Hexagonal Ni3GeS4O from first principles

Ni3GeS4O was built from V3GeS4O (P-6m2; itself a randomly generated crystal) by replacing V by Ni.

Method
The geometry is from PBE (VASP, 520 eV cutoff) under symmetry constraints. Single-point runs followed with LAK (VASP). Values from the machine-learned potential CHGNet 0.3.0 follow a separate relaxation.

Computing times, on virtual CPUs of a shared server
Method | k-points | One run
PBE (VASP) | 5×5×9 | 1.8 min on 1 CPU
LAK (VASP) | 5×5×9 | 7.6 min on 2 CPUs
HSE06 (VASP) | 3×3×5 | 15 min on 8 CPUs
CHGNet 0.3.0 | n/a | under 1 s on 1 CPU
One run is the wall time to compute the 9-atom cell from scratch, at fixed geometry with those k-points, plus any analysis of its bands, orbitals and charges, which differs between methods.

A machine-learned potential finds that this structure, once disturbed, distorts and gains at least 44 meV per atom. The properties listed below are for a state with no moment on Ni. The formation energy's elemental references include the S8 molecule. The density of states is a broadened average over interpolated bands, and can be 20% or more from the value at the Fermi level itself.

Structure
Hexagonal, P-6m2 (No. 187), with a = 6.790 Å, c = 3.503 Å
O 1f (2/3, 1/3, 1/2)
S 3j (0.2812, 0.1406, 0), 1d (1/3, 2/3, 1/2)
Ni 3k (0.1297, 0.2593, 1/2)
Ge 1e (2/3, 1/3, 0)

Stability
At 0 K, CHGNet 0.3.0 finds almost no stiffness against one strain.

Properties
Formation energy (eV/atom): PBE gives −0.232
Volume per atom (Å³): PBE gives 15.54, CHGNet 0.3.0 gives 15.38
Density of states at E_F (states/eV per atom): PBE gives 0.70, LAK gives 0.57

It has no band gap in PBE, and the states at the Fermi level are mainly Ni d and S p.